Relaxed surfaces of Pr3Cu4Sn4 (Immm)

Miller indices refer to the conventional cell with roughly a = 4.6 Å, b = 7.0 Å, c = 15.1 Å. A slab's termination, or an adsorbate's site, needn't be the most stable one. Unless it was free, the lattice is the bulk crystal's, which may come from another functional.

A (121) slab (16 Cu, 12 Pr and 16 Sn atoms), relaxed in RPBE:
44
Lattice="8.7677 0 0 -3.3752 10.4346 0 0 0 25.6173" pbc="T T F"
Sn 5.903 1.455 8.184
Sn 1.67 2.834 8.182
Cu 1.981 9.332 8.23
Pr 0.751 5.975 8.486
Sn 3.815 7.467 8.461
Pr -3.321 10.394 8.484
Cu 6.394 7.003 8.921
Pr 4.476 4.233 9.033
Cu -0.805 3.016 9.083
Cu 3.459 1.19 9.349
Sn -0.493 8.865 9.274
Cu 6.301 2.329 10.794
Sn 7.142 5.019 10.785
Sn 2.856 6.353 11.036
Pr 2.122 9.631 11.164
Cu 2.223 0.084 11.32
Pr 1.283 3.54 11.44
Cu 0.224 6.978 11.366
Sn 8.396 0.78 11.589
Pr 5.733 7.869 11.737
Sn 4.043 1.945 12.153
Cu 4.7 4.686 12.205
Cu -0.987 5.873 13.412
Sn -0.331 8.615 13.464
Pr 6.747 2.69 13.881
Sn 4.084 9.78 14.028
Pr 2.43 7.02 14.177
Cu 4.864 0.041 14.297
Cu 3.489 3.581 14.251
Pr 1.59 0.929 14.453
Sn 0.856 4.206 14.581
Sn 5.339 5.54 14.832
Cu -2.589 8.23 14.823
Sn 4.206 1.694 16.343
Cu 0.254 9.369 16.268
Cu 4.517 7.544 16.534
Pr -0.763 6.326 16.584
Cu 6.087 3.556 16.696
Pr 7.034 0.165 17.133
Pr 2.962 4.584 17.132
Sn -0.103 3.092 17.157
Cu 1.731 1.227 17.387
Sn 2.043 7.725 17.435
Sn -2.191 9.104 17.433

A (121) slab with H added as an adsorbate (16 Cu, 1 H, 12 Pr and 16 Sn atoms), relaxed in RPBE with the first 22 atoms held:
45
Lattice="8.7677 0 0 -3.3752 10.4346 0 0 0 25.6173" pbc="T T F"
Sn 5.903 1.455 6.934
Sn 1.67 2.834 6.932
Cu 1.981 9.332 6.98
Pr 0.751 5.975 7.236
Sn 3.815 7.467 7.211
Pr -3.321 10.394 7.234
Cu 6.394 7.003 7.671
Cu -0.805 3.016 7.833
Pr 4.476 4.233 7.783
Sn -0.493 8.865 8.024
Cu 3.459 1.19 8.099
Cu 6.301 2.329 9.544
Sn 7.142 5.019 9.535
Sn 2.856 6.353 9.786
Pr 2.122 9.631 9.914
Cu 2.223 0.084 10.07
Cu 0.224 6.978 10.116
Pr 1.283 3.54 10.19
Sn 8.396 0.78 10.339
Pr 5.733 7.869 10.487
Sn 4.043 1.945 10.903
Cu 4.7 4.686 10.955
Sn -0.326 8.666 12.147
Cu -0.96 5.91 12.193
Pr 6.742 2.682 12.714
Sn 4.114 9.735 12.807
Pr 2.372 7.013 12.914
Cu 3.485 3.595 13.006
Cu 1.523 10.4 13.093
Pr 1.582 0.94 13.2
Sn 0.862 4.222 13.355
Sn 5.347 5.584 13.454
Cu -2.48 8.205 13.601
Sn 4.231 1.703 15.019
Cu 0.142 9.341 15.007
Cu 4.442 7.611 15.155
Pr -0.918 6.164 15.491
Cu 6.077 3.542 15.703
Pr 6.983 0.145 15.899
Sn -0.035 2.986 15.86
Pr 3.127 4.628 15.912
Cu 1.817 1.128 16.113
Sn 1.963 7.706 16.149
Sn -2.251 9.051 16.22
H 5.567 4.779 16.627

A (121) slab with H added as an adsorbate (16 Cu, 1 H, 12 Pr and 16 Sn atoms), relaxed in RPBE with the first 22 atoms held:
45
Lattice="8.7677 0 0 -3.3752 10.4346 0 0 0 25.6173" pbc="T T F"
Sn 5.903 1.455 6.934
Sn 1.67 2.834 6.932
Cu 1.981 9.332 6.98
Pr 0.751 5.975 7.236
Sn 3.815 7.467 7.211
Pr -3.321 10.394 7.234
Cu 6.394 7.003 7.671
Cu -0.805 3.016 7.833
Pr 4.476 4.233 7.783
Sn -0.493 8.865 8.024
Cu 3.459 1.19 8.099
Cu 6.301 2.329 9.544
Sn 7.142 5.019 9.535
Sn 2.856 6.353 9.786
Pr 2.122 9.631 9.914
Cu 2.223 0.084 10.07
Cu 0.224 6.978 10.116
Pr 1.283 3.54 10.19
Sn 8.396 0.78 10.339
Pr 5.733 7.869 10.487
Sn 4.043 1.945 10.903
Cu 4.7 4.686 10.955
Cu -0.988 5.885 12.177
Sn -0.34 8.622 12.211
Pr 6.753 2.689 12.634
Sn 4.081 9.773 12.801
Pr 2.432 7.019 12.903
Cu 3.5 3.576 13.012
Cu 4.864 0.031 13.064
Pr 1.587 0.934 13.204
Sn 0.87 4.225 13.335
Sn 5.347 5.53 13.603
Cu -2.585 8.242 13.616
Cu 0.144 9.378 14.987
Sn 4.209 1.693 15.101
Cu 4.51 7.488 15.301
Pr -0.738 6.304 15.353
Cu 6.096 3.543 15.461
Pr 7.104 0.217 15.865
Sn -0.088 3.087 15.929
Pr 2.93 4.607 15.878
Cu 1.731 1.179 16.136
Sn 2.044 7.903 16.14
Sn -2.215 9.055 16.258
H 1.323 6.245 16.86
